Relaxed structures from a DFT study of an O vacancy holding one H in amorphous InGaZnO4

They can include metastable forms and reference structures, such as a clean host or a free molecule. Learned potentials proposed many of the starting structures, and made any amorphous part.

A periodic cell (24 Ga, 1 H, 24 In, 95 O and 24 Zn atoms, charge +1), relaxed in r2SCAN:
168
Lattice="12.9211 0 0 0 12.9211 0 0 0 12.9211" pbc="T T T"
O 11.331 3.395 0.013
O 10.729 6.854 0
O 8.318 3.672 0.147
O 3.65 12.307 0.093
Zn 11.905 5.245 0.16
Ga 8.899 6.864 0.169
O 9.077 11.473 0.261
In 3.74 4.872 0.384
O 2.842 6.818 0.488
Ga 10.024 0.059 0.626
O 5.942 7.854 0.601
Ga 4.137 8.232 0.795
O 1.271 11.29 0.886
O 6.526 1.593 0.969
O 5.816 4.851 1.018
O 11.445 9.728 1.053
In 7.517 9.874 1.29
O 9.653 1.674 1.414
O 0.523 2.61 1.372
O 3.354 2.111 1.46
In 12.148 7.846 1.507
Ga 8.005 2.521 1.567
O 0.007 5.893 1.613
Ga 12.527 11.079 1.554
O 11.514 12.652 1.643
O 3.687 9.746 1.701
O 8.145 6.464 1.84
Ga 6.241 6.469 1.968
Zn 5.122 2.081 2.11
In 11.497 2.706 2.066
In 2.939 11.623 2.065
Ga 2.01 3.154 2.255
O 2.904 4.79 2.311
Zn 1.736 6.507 2.33
O 4.51 7.259 2.577
O 0.962 8.442 2.631
O 6.138 10.057 2.839
O 10.787 4.426 2.908
O 8.824 9.944 2.979
Zn 9.418 5.72 3.118
H 3.501 0.017 3.217
O 10.784 7.304 3.185
O 8.11 2.94 3.312
O 12.584 10.948 3.417
Zn 12.259 5.432 3.681
In 4.203 9.152 3.668
O 4.996 2.854 3.778
O 6.222 5.89 3.899
Ga 9.849 8.695 3.895
In 11.348 12.599 3.887
O 9.203 0.204 4.034
O 11.59 1.778 3.957
O 1.891 2.698 4.019
Zn 4.018 5.95 3.975
Ga 0.855 9.662 4.004
O 2.516 10.621 4.032
O 1.104 6.013 4.175
Zn 9.61 2.158 4.334
Ga 7.247 9.705 4.251
In 6.693 3.888 4.42
O 8.166 8.14 4.642
Ga 3.493 3.024 4.896
O 8.636 5.291 4.993
O 3.345 7.648 5.083
In 2.838 12.666 5.087
O 0.845 0.213 5.153
Ga 7.391 6.649 5.215
Ga 7.898 12.688 5.193
In 0.253 2.436 5.349
O 5.514 9.395 5.302
O 6.125 0.09 5.403
O 10.64 9.449 5.367
O 12.044 4.341 5.477
O 3.924 4.728 5.462
Ga 1.576 7.171 5.464
O 0.562 8.732 5.63
O 7.791 10.832 5.635
O 11.244 12.355 5.945
O 3.636 1.516 5.96
O 9.582 2.706 6.177
O 6.49 3.378 6.365
In 10.146 4.707 6.467
In 9.799 11.011 6.503
Zn 4.672 8.004 6.57
In 5.631 11.157 6.585
O 1.699 3.53 6.745
O 3.561 11.566 6.662
Ga 12.867 12.648 6.729
O 6.478 6.872 6.804
In 5.668 1.549 6.909
In 11.741 8.455 6.914
O 10.439 6.801 7.04
O 8.629 12.803 6.962
Zn 0.171 4.824 7.06
O 1.305 6.38 7.148
O 0.042 1.482 7.297
In 3.196 5.056 7.38
Ga 9.114 1.576 7.492
Zn 6.671 4.945 7.479
O 0.476 11.188 7.665
Zn 2.294 10.724 7.756
Zn 2.326 2.131 7.953
O 3.717 7.036 7.99
O 5.461 9.602 8.008
O 10.717 10.037 8.068
O 11.58 4.293 8.213
O 8.52 5.051 8.177
O 5.804 12.583 8.171
Zn 6.728 8.204 8.33
O 7.584 1.916 8.519
O 4.385 2.017 8.476
Ga 9.375 6.688 8.58
Zn 12.026 2.363 8.673
O 5.198 4.916 8.674
Zn 1.764 7.685 8.653
O 10.315 1.455 8.856
O 12.773 8.323 8.915
O 8.461 8.24 9
O 2.719 9.358 8.974
O 2.146 0.549 9.133
Zn 7.393 0.045 9.198
O 2.732 3.992 9.2
In 12.429 10.393 9.43
In 4.211 0.168 9.493
Zn 8.15 3.533 9.523
Zn 9.434 9.803 9.537
Ga 4.425 9.604 9.587
In 4.422 6.467 9.914
O 8.951 11.778 9.907
O 11.978 12.482 9.884
In 4.688 3.397 10.035
O 10.458 6.353 9.98
Ga 11.289 4.636 10.051
Ga 10.296 0.182 10.15
O 5.577 8.191 10.199
Ga 0.818 0.005 10.285
O 12.705 3.1 10.365
O 2.294 6.602 10.427
O 4.184 11.218 10.489
O 9.773 3.684 10.557
In 1.404 4.551 10.622
O 1.113 11.119 10.596
O 10.899 9.563 10.829
In 11.801 7.603 10.925
O 6.713 3.333 10.95
O 6.626 12.912 11.075
O 4.416 1.594 11.193
O 12.58 5.557 11.184
O 4.823 5.113 11.479
Zn 7.941 11.594 11.627
O 9.996 0.96 11.832
O 7.669 6.271 11.827
Zn 6.773 8.211 11.775
O 1.003 0.867 11.886
Zn 6.328 1.659 11.952
Ga 1.986 7.613 11.952
O 3.344 8.919 11.989
In 2.412 10.764 12.077
Zn 5.272 11.725 12.103
Ga 9.745 2.854 12.167
Zn 0.061 2.495 12.295
O 2.34 3.636 12.25
Ga 6.783 4.725 12.267
O 0.337 8.211 12.297
O 6.578 10.373 12.367
In 2.855 1.447 12.532
Zn 10.164 9.843 12.602
O 8.579 8.685 12.78

A periodic cell (24 Ga, 1 H, 24 In, 95 O and 24 Zn atoms, charge +1), relaxed in HSE06:
168
Lattice="12.9211 0 0 0 12.9211 0 0 0 12.9211" pbc="T T T"
O 11.325 3.398 0.016
O 10.714 6.86 0
O 8.31 3.648 0.14
Zn 11.895 5.258 0.15
O 3.639 12.282 0.083
Ga 8.886 6.874 0.183
O 9.082 11.479 0.264
In 3.738 4.899 0.368
O 2.829 6.824 0.494
Ga 10.029 0.066 0.623
O 5.886 7.8 0.578
Ga 4.115 8.233 0.809
O 1.269 11.282 0.895
O 6.515 1.603 0.981
O 5.801 4.847 1.002
O 11.46 9.722 1.043
In 7.572 9.944 1.306
O 9.655 1.671 1.422
O 0.502 2.611 1.368
O 3.308 2.009 1.489
In 12.134 7.844 1.519
Ga 8.003 2.512 1.57
O 12.901 5.9 1.62
Ga 12.526 11.071 1.564
O 11.508 12.637 1.637
O 3.701 9.744 1.727
O 8.128 6.445 1.838
Ga 6.228 6.461 1.957
Zn 5.088 2.064 2.111
In 11.491 2.721 2.068
In 2.933 11.609 2.062
Ga 2.004 3.125 2.24
O 2.885 4.757 2.264
Zn 1.721 6.483 2.325
O 4.511 7.258 2.6
O 0.935 8.444 2.634
O 6.169 10.052 2.821
O 10.785 4.418 2.927
O 8.848 9.974 3.003
Zn 9.417 5.722 3.122
O 10.764 7.315 3.177
H 3.539 12.897 3.227
O 8.105 2.946 3.31
O 12.576 10.958 3.421
Zn 12.265 5.429 3.69
In 4.21 9.16 3.676
O 4.984 2.88 3.765
O 11.598 1.774 3.946
O 6.227 5.87 3.903
Ga 9.841 8.697 3.904
In 11.325 12.607 3.861
O 9.201 0.217 4.038
O 1.879 2.725 4.019
Zn 4.051 5.977 4.021
Ga 0.845 9.665 4
O 2.507 10.617 4.023
O 1.112 6.026 4.177
Zn 9.616 2.17 4.341
Ga 7.249 9.717 4.251
In 6.687 3.876 4.415
O 8.145 8.137 4.608
Ga 3.485 3.035 4.889
O 8.643 5.3 5.007
O 3.348 7.671 5.098
In 2.852 12.669 5.076
O 0.879 0.229 5.161
Ga 7.393 6.647 5.207
Ga 7.913 12.686 5.205
In 0.257 2.433 5.346
O 5.516 9.429 5.286
O 6.146 0.09 5.423
O 10.622 9.417 5.391
O 12.045 4.332 5.481
O 3.904 4.73 5.477
Ga 1.579 7.182 5.465
O 0.55 8.731 5.627
O 7.805 10.835 5.637
O 3.655 1.52 5.934
O 11.267 12.318 5.901
O 9.58 2.713 6.188
O 6.479 3.373 6.355
In 10.151 4.706 6.469
In 9.817 11.007 6.489
Zn 4.675 8.021 6.581
In 5.632 11.169 6.584
O 3.569 11.563 6.635
Ga 12.868 12.654 6.704
O 1.703 3.523 6.761
O 6.479 6.878 6.792
In 5.653 1.553 6.899
In 11.738 8.45 6.922
O 8.666 12.8 6.952
Zn 0.177 4.821 7.055
O 1.312 6.382 7.143
O 10.46 6.788 7.053
O 0.006 1.484 7.272
In 3.187 5.059 7.389
Ga 9.127 1.572 7.497
Zn 6.666 4.947 7.471
Zn 2.288 10.741 7.737
O 0.476 11.223 7.681
Zn 2.342 2.14 7.968
O 3.72 7.022 7.996
O 5.479 9.599 7.988
O 10.728 10.05 8.06
O 11.585 4.295 8.216
O 8.517 5.056 8.181
O 5.797 12.593 8.169
Zn 6.742 8.198 8.331
O 7.605 1.914 8.522
O 4.392 2.019 8.478
Ga 9.387 6.679 8.582
Zn 12.021 2.369 8.667
O 5.202 4.918 8.68
Zn 1.767 7.686 8.658
O 10.326 1.435 8.858
O 12.772 8.337 8.908
O 2.737 9.36 8.931
O 8.479 8.235 8.984
O 2.156 0.549 9.134
Zn 7.381 0.057 9.209
O 2.739 4.005 9.212
In 12.43 10.396 9.426
In 4.215 0.177 9.498
Zn 8.156 3.537 9.531
Zn 9.448 9.805 9.524
Ga 4.431 9.61 9.555
In 4.422 6.467 9.911
O 8.948 11.783 9.918
O 11.98 12.467 9.924
In 4.691 3.404 10.032
O 10.475 6.349 9.976
Ga 11.303 4.633 10.051
Ga 10.3 0.175 10.157
O 5.561 8.198 10.194
Ga 0.827 12.915 10.278
O 12.723 3.102 10.364
O 2.301 6.603 10.438
O 4.195 11.217 10.461
O 9.789 3.678 10.555
In 1.416 4.541 10.641
O 1.124 11.111 10.583
O 10.902 9.552 10.822
In 11.801 7.599 10.92
O 6.702 3.343 10.953
O 6.617 12.917 11.086
O 4.409 1.601 11.187
O 12.592 5.55 11.179
O 4.813 5.118 11.467
Zn 7.936 11.609 11.634
O 9.998 0.962 11.836
O 7.666 6.277 11.839
Zn 6.747 8.23 11.805
O 1.022 0.864 11.87
Zn 6.318 1.667 11.96
Ga 1.979 7.616 11.955
O 3.309 8.936 12.021
In 2.39 10.771 12.08
Zn 5.264 11.699 12.088
Ga 9.747 2.858 12.166
Zn 0.048 2.475 12.293
O 2.364 3.629 12.256
Ga 6.779 4.732 12.267
O 0.324 8.191 12.284
O 6.592 10.375 12.39
In 2.861 1.441 12.526
Zn 10.173 9.826 12.601
O 8.571 8.695 12.822

A periodic cell (24 Ga, 24 In, 96 O and 24 Zn atoms), relaxed in r2SCAN:
168
Lattice="12.9211 0 0 0 12.9211 0 0 0 12.9211" pbc="T T T"
O 11.33 3.388 0.033
O 10.699 6.848 0.002
Zn 11.89 5.249 0.148
O 3.596 12.317 0.06
O 8.245 3.612 0.198
Ga 8.871 6.857 0.164
O 9.055 11.467 0.263
In 3.708 4.718 0.447
O 2.846 6.755 0.473
Ga 9.993 0.055 0.631
O 5.95 7.882 0.609
Ga 4.118 8.175 0.788
O 1.228 11.25 0.845
O 5.794 4.889 1.028
O 6.406 1.505 1.09
O 11.401 9.72 1.052
O 3.478 2.474 1.302
In 7.444 9.813 1.279
O 9.604 1.674 1.407
O 0.544 2.582 1.435
In 12.106 7.839 1.509
Ga 12.496 11.068 1.538
Ga 7.893 2.442 1.611
O 12.888 5.887 1.62
O 11.491 12.651 1.639
O 3.665 9.702 1.657
O 8.132 6.478 1.846
Ga 6.225 6.471 1.978
In 2.903 11.569 2.034
In 11.489 2.691 2.068
Ga 2.024 3.185 2.302
Zn 1.687 6.523 2.335
Zn 4.888 1.52 2.366
O 2.857 4.864 2.393
O 4.513 7.269 2.582
O 0.924 8.437 2.623
O 6.099 10.049 2.846
O 10.759 4.398 2.927
O 8.775 9.904 2.957
O 3.75 0.119 3.133
Zn 9.386 5.691 3.117
O 10.752 7.288 3.192
O 8.094 2.937 3.332
O 12.562 10.947 3.401
Zn 12.211 5.431 3.697
In 4.178 9.168 3.656
O 4.948 2.833 3.764
Zn 3.963 5.939 3.948
O 6.209 5.877 3.901
Ga 9.805 8.675 3.894
In 11.335 12.603 3.875
O 9.192 0.214 4.034
O 11.581 1.776 3.963
O 1.908 2.702 4.05
Ga 0.842 9.67 3.992
O 2.497 10.602 4.005
O 1.036 6.034 4.195
Zn 9.604 2.18 4.338
Ga 7.212 9.701 4.254
In 6.622 3.859 4.385
O 8.131 8.141 4.669
Ga 3.513 3.034 4.925
O 8.635 5.296 4.998
In 2.916 12.752 5.015
O 3.312 7.647 5.074
O 0.885 0.228 5.152
Ga 7.37 6.629 5.214
Ga 7.887 12.711 5.199
O 5.487 9.397 5.309
O 6.127 0.134 5.444
In 0.25 2.437 5.357
O 10.605 9.441 5.358
O 12.014 4.335 5.49
O 3.909 4.751 5.478
Ga 1.544 7.185 5.47
O 0.535 8.751 5.627
O 7.768 10.851 5.618
O 11.259 12.33 5.923
O 3.607 1.587 6.074
O 9.565 2.702 6.189
O 6.473 3.395 6.356
In 10.116 4.708 6.48
In 9.787 11.018 6.486
Zn 4.65 7.995 6.556
In 5.615 11.171 6.589
O 3.56 11.6 6.611
Ga 12.888 12.641 6.696
O 1.649 3.549 6.779
O 6.457 6.867 6.804
In 11.716 8.464 6.911
In 5.677 1.572 6.958
O 8.639 12.807 6.96
Zn 0.132 4.838 7.071
O 10.416 6.811 7.052
O 1.272 6.399 7.159
O 0.004 1.471 7.286
In 3.161 5.071 7.382
Ga 9.101 1.579 7.507
Zn 6.655 4.945 7.482
Zn 2.299 10.759 7.701
O 0.468 11.185 7.654
Zn 2.375 2.095 7.885
O 3.708 7.036 7.996
O 5.46 9.611 8.013
O 10.692 10.05 8.064
O 11.533 4.301 8.222
O 8.502 5.047 8.198
O 5.788 12.577 8.202
Zn 6.7 8.186 8.327
O 7.562 1.922 8.525
O 4.403 2.013 8.533
Ga 9.348 6.693 8.589
Zn 1.746 7.712 8.65
Zn 12.017 2.364 8.665
O 5.223 4.925 8.718
O 10.286 1.483 8.884
O 12.746 8.336 8.915
O 2.706 9.385 8.926
O 8.434 8.248 9.008
O 2.137 0.55 9.128
Zn 7.358 0.067 9.246
O 2.748 4.023 9.197
In 12.413 10.41 9.418
In 4.197 0.169 9.539
Zn 9.41 9.819 9.535
Zn 8.116 3.531 9.571
Ga 4.405 9.596 9.573
In 4.383 6.442 9.94
O 8.924 11.795 9.923
O 11.963 12.498 9.879
O 10.421 6.355 9.994
In 4.679 3.398 10.066
Ga 11.241 4.624 10.067
Ga 10.281 0.194 10.163
O 5.547 8.17 10.192
Ga 0.807 0.023 10.294
O 12.661 3.119 10.351
O 2.249 6.62 10.401
O 4.167 11.197 10.496
O 9.726 3.696 10.626
In 1.361 4.576 10.558
O 1.092 11.131 10.589
O 10.879 9.572 10.825
In 11.779 7.61 10.918
O 6.679 3.302 10.999
O 6.585 0.019 11.114
O 4.365 1.605 11.23
O 12.543 5.567 11.177
O 4.745 5.07 11.514
Zn 7.905 11.616 11.647
O 9.973 0.955 11.845
O 7.639 6.241 11.834
Zn 6.75 8.187 11.754
O 0.971 0.887 11.894
Ga 1.962 7.569 11.972
O 3.316 8.879 11.968
Zn 6.231 1.651 12.077
In 2.394 10.73 12.056
Zn 5.236 11.725 12.122
Ga 9.712 2.839 12.234
O 2.153 3.654 12.233
Zn 0.132 2.588 12.315
Ga 6.753 4.699 12.307
O 0.314 8.188 12.307
O 6.549 10.378 12.36
In 2.814 1.454 12.58
Zn 10.125 9.846 12.596
O 8.548 8.673 12.749

A periodic cell (24 Ga, 1 H, 24 In, 95 O and 24 Zn atoms, net moment 1 μB), relaxed in r2SCAN:
168
Lattice="12.9211 0 0 0 12.9211 0 0 0 12.9211" pbc="T T T"
O 11.386 3.442 0.037
O 10.731 6.9 0.043
Ga 8.887 6.925 0.145
O 8.348 3.764 0.162
Zn 11.899 5.298 0.208
O 9.131 11.504 0.202
In 3.737 4.815 0.412
Ga 10.051 0.1 0.636
O 2.873 6.807 0.578
O 5.949 7.987 0.711
O 6.606 1.602 1.037
O 5.815 4.938 1.019
Ga 4.124 8.305 0.964
O 11.516 9.795 1.102
In 7.667 10.035 1.113
O 1.286 11.542 1.166
O 9.668 1.76 1.343
O 3.366 2.083 1.506
O 0.527 2.637 1.477
Ga 8.021 2.616 1.581
In 12.159 7.907 1.591
O 12.909 5.956 1.673
Ga 12.567 11.166 1.685
O 11.468 12.7 1.744
O 8.155 6.497 1.82
O 3.673 9.877 1.894
In 4.578 11.786 1.916
Ga 6.255 6.528 1.974
In 11.501 2.724 2.09
Zn 5.117 1.788 2.194
Ga 2.046 3.113 2.32
O 2.936 4.768 2.372
Zn 1.742 6.465 2.355
O 6.367 10.811 2.506
O 4.424 7.358 2.688
O 1.002 8.475 2.799
O 10.781 4.446 2.94
O 8.809 9.983 2.907
Zn 9.418 5.755 3.106
O 10.738 7.368 3.217
O 8.175 3.057 3.315
O 12.411 10.9 3.544
H 3.683 12.527 3.516
O 5.01 2.854 3.729
Zn 12.253 5.405 3.734
In 3.678 9.117 3.839
Zn 3.991 5.879 3.94
O 6.175 5.888 3.856
Ga 9.716 8.715 3.902
O 9.22 0.31 4.002
O 11.598 1.84 4.007
Ga 7.132 9.911 4.006
In 11.325 12.664 3.956
O 1.918 2.686 4.089
O 1.111 5.958 4.199
Ga 0.628 9.633 4.192
Zn 9.637 2.254 4.361
In 6.678 3.901 4.39
O 7.918 8.231 4.432
Ga 3.558 2.993 4.9
O 5.402 9.716 4.861
O 2.233 10.358 4.867
O 8.617 5.395 5.001
In 2.805 12.719 5.083
Ga 7.912 12.761 5.137
O 0.813 0.245 5.216
Ga 7.325 6.715 5.153
O 3.269 7.564 5.247
O 6.156 0.222 5.303
In 0.259 2.446 5.404
O 10.455 9.373 5.444
O 12.009 4.376 5.537
O 3.908 4.71 5.479
O 7.756 10.89 5.503
Ga 1.478 7.061 5.558
O 0.361 8.552 5.744
O 3.681 1.535 5.995
O 11.227 12.331 5.992
O 9.536 2.748 6.212
O 6.473 3.423 6.34
In 5.643 11.194 6.387
In 10.091 4.741 6.509
In 9.748 11.015 6.528
Zn 4.608 7.865 6.635
O 1.641 3.512 6.843
O 6.436 6.887 6.767
O 3.567 11.734 6.829
Ga 12.843 12.655 6.796
In 5.709 1.583 6.921
Zn 2.14 10.315 6.934
O 8.637 12.821 6.907
In 11.598 8.419 7.012
O 10.334 6.787 7.138
Zn 0.105 4.777 7.167
O 1.281 6.289 7.239
O 12.842 1.501 7.318
In 3.187 4.972 7.413
Ga 9.127 1.564 7.507
Zn 6.654 4.96 7.479
O 0.523 11.153 7.616
O 5.397 9.451 7.667
O 5.908 12.527 8.005
O 3.692 6.909 8.072
O 10.74 10.069 8.093
Zn 2.224 2.215 8.153
O 8.461 5.059 8.248
O 11.499 4.303 8.273
Zn 6.752 8.242 8.302
O 4.357 1.848 8.531
O 7.573 1.936 8.489
O 2.635 9.322 8.52
O 5.195 4.805 8.684
Ga 9.316 6.669 8.704
Zn 1.723 7.621 8.696
Zn 12.005 2.372 8.757
In 3.879 12.703 8.753
O 10.306 1.431 8.886
O 8.446 8.272 9.045
O 12.749 8.277 8.99
Zn 7.309 0.097 9.212
O 1.996 0.588 9.166
Ga 4.304 9.527 9.24
O 2.743 3.948 9.273
In 12.59 10.377 9.422
Zn 8.162 3.52 9.565
Zn 9.493 9.816 9.578
In 4.458 6.389 9.945
O 8.983 11.781 9.863
O 12.027 12.433 9.915
In 4.724 3.268 10.052
Ga 11.295 4.652 10.122
O 10.428 6.365 10.082
O 5.484 8.222 10.072
O 4.28 11.146 10.054
Ga 10.339 0.143 10.164
O 12.726 3.162 10.392
Ga 0.843 12.86 10.433
O 2.322 6.654 10.494
O 9.793 3.667 10.599
In 1.427 4.607 10.675
O 10.982 9.594 10.835
O 1.209 11.067 10.755
O 6.766 3.358 10.968
In 11.827 7.628 10.985
O 6.708 0.057 11.072
O 12.592 5.608 11.224
O 4.478 1.833 11.498
O 4.812 5.076 11.505
Zn 7.987 11.62 11.556
Zn 5.264 11.677 11.608
O 10.069 0.957 11.838
O 7.585 6.374 11.836
Zn 6.665 8.305 11.762
O 1.012 0.899 11.966
Zn 6.337 1.675 12.035
Ga 2.032 7.625 12.05
Ga 9.787 2.859 12.227
O 3.317 8.991 12.201
O 6.601 10.347 12.155
Ga 6.776 4.763 12.264
Zn 0.215 2.616 12.383
O 2.187 3.694 12.372
O 0.376 8.235 12.388
In 2.214 10.717 12.533
In 2.905 1.275 12.617
Zn 10.292 9.869 12.606
O 8.662 8.743 12.721
O 3.807 12.177 12.823

A periodic cell (24 Ga, 1 H, 24 In, 95 O and 24 Zn atoms, net moment 1 μB), relaxed in HSE06:
168
Lattice="12.9211 0 0 0 12.9211 0 0 0 12.9211" pbc="T T T"
O 11.4 3.444 0.039
O 10.721 6.904 0.037
O 8.35 3.74 0.16
Zn 11.902 5.313 0.187
Ga 8.881 6.93 0.161
O 9.143 11.518 0.193
In 3.723 4.833 0.395
Ga 10.064 0.112 0.627
O 2.854 6.806 0.582
O 5.898 7.939 0.711
O 5.796 4.923 1.007
Ga 4.095 8.292 0.995
O 6.61 1.605 1.059
O 11.526 9.787 1.092
In 7.716 10.084 1.121
O 1.271 11.541 1.114
O 9.683 1.757 1.36
O 3.329 2 1.54
O 0.523 2.625 1.492
Ga 8.034 2.605 1.587
In 12.128 7.901 1.606
O 12.881 5.962 1.68
Ga 12.573 11.155 1.681
O 11.465 12.679 1.731
O 8.143 6.47 1.817
O 3.668 9.858 1.935
In 4.573 11.747 1.914
Ga 6.246 6.504 1.965
In 11.507 2.736 2.089
Zn 5.106 1.804 2.196
Ga 2.049 3.09 2.322
O 2.931 4.745 2.349
Zn 1.722 6.459 2.343
O 6.374 10.798 2.483
O 4.393 7.348 2.714
O 0.953 8.475 2.79
O 8.815 10.007 2.928
O 10.784 4.433 2.959
Zn 9.419 5.748 3.113
O 10.702 7.38 3.203
O 8.169 3.067 3.317
O 12.429 10.921 3.535
H 3.71 12.528 3.541
O 4.996 2.866 3.735
Zn 12.269 5.39 3.741
O 6.176 5.867 3.847
Zn 3.971 5.857 3.938
Ga 9.691 8.714 3.908
In 3.691 9.113 3.872
In 11.296 12.664 3.917
O 9.215 0.325 4.005
O 11.609 1.826 3.993
Ga 7.13 9.931 4.003
O 1.916 2.708 4.103
O 1.126 5.97 4.198
Ga 0.624 9.633 4.185
Zn 9.649 2.268 4.364
In 6.67 3.887 4.389
O 7.887 8.234 4.407
O 5.405 9.768 4.849
Ga 3.553 2.998 4.915
O 2.228 10.337 4.866
O 8.625 5.414 5.012
Ga 7.318 6.713 5.134
In 2.841 12.74 5.095
O 0.869 0.262 5.242
Ga 7.923 12.77 5.151
O 6.176 0.237 5.333
O 3.265 7.577 5.269
In 0.26 2.432 5.403
O 12.012 4.365 5.534
O 3.892 4.712 5.496
O 10.425 9.348 5.456
O 7.763 10.902 5.503
Ga 1.476 7.073 5.559
O 0.336 8.545 5.732
O 11.259 12.278 5.932
O 3.701 1.553 6.018
O 9.532 2.76 6.219
O 6.464 3.423 6.333
In 5.658 11.203 6.389
In 10.098 4.744 6.507
In 9.765 11.016 6.506
Zn 4.603 7.844 6.658
O 6.437 6.884 6.751
O 3.583 11.734 6.82
Ga 12.845 12.655 6.77
In 5.716 1.593 6.939
O 1.641 3.495 6.865
Zn 2.131 10.331 6.927
O 8.683 12.824 6.897
In 11.591 8.422 7.009
O 10.36 6.777 7.143
Zn 0.109 4.769 7.156
O 1.283 6.288 7.232
O 12.764 1.497 7.28
In 3.17 4.971 7.42
Ga 9.14 1.568 7.511
Zn 6.65 4.961 7.477
O 0.519 11.171 7.622
O 5.414 9.448 7.653
O 5.914 12.527 8.003
O 3.69 6.885 8.083
O 10.743 10.081 8.076
Zn 2.277 2.223 8.173
O 11.499 4.311 8.267
O 8.46 5.069 8.25
Zn 6.761 8.233 8.292
O 7.585 1.937 8.486
O 2.659 9.305 8.484
O 4.384 1.83 8.572
Zn 11.999 2.383 8.747
O 5.2 4.8 8.698
Ga 9.328 6.667 8.697
Zn 1.719 7.625 8.696
In 3.882 12.689 8.733
O 10.302 1.436 8.9
O 8.462 8.273 9.016
O 12.747 8.299 8.98
O 1.999 0.571 9.128
Zn 7.297 0.114 9.226
Ga 4.316 9.518 9.213
O 2.755 3.956 9.284
In 12.58 10.388 9.411
Zn 8.167 3.53 9.573
Zn 9.498 9.825 9.559
In 4.457 6.384 9.944
O 8.981 11.793 9.877
O 12.026 12.433 9.94
O 4.288 11.137 10.024
In 4.729 3.278 10.07
Ga 11.304 4.657 10.112
O 10.442 6.372 10.071
O 5.475 8.214 10.065
Ga 10.341 0.15 10.171
O 12.741 3.178 10.377
Ga 0.854 12.864 10.41
O 2.325 6.657 10.495
O 9.805 3.679 10.603
In 1.429 4.615 10.671
O 1.212 11.071 10.727
O 10.98 9.588 10.821
O 6.763 3.367 10.974
In 11.831 7.631 10.968
O 6.68 0.061 11.081
O 12.596 5.615 11.207
O 4.804 5.09 11.503
O 4.459 1.921 11.578
Zn 5.266 11.633 11.593
Zn 7.98 11.644 11.563
O 10.064 0.97 11.841
Zn 6.64 8.302 11.797
O 1.056 0.92 11.925
O 7.584 6.376 11.855
Zn 6.323 1.681 12.055
Ga 2.024 7.621 12.051
Ga 9.803 2.873 12.226
O 3.294 8.989 12.232
O 6.62 10.341 12.168
Ga 6.775 4.764 12.271
Zn 0.255 2.631 12.392
O 2.15 3.751 12.391
O 0.369 8.226 12.361
In 2.192 10.706 12.501
In 2.924 1.205 12.647
Zn 10.302 9.855 12.598
O 8.662 8.749 12.766
O 3.808 12.135 12.809
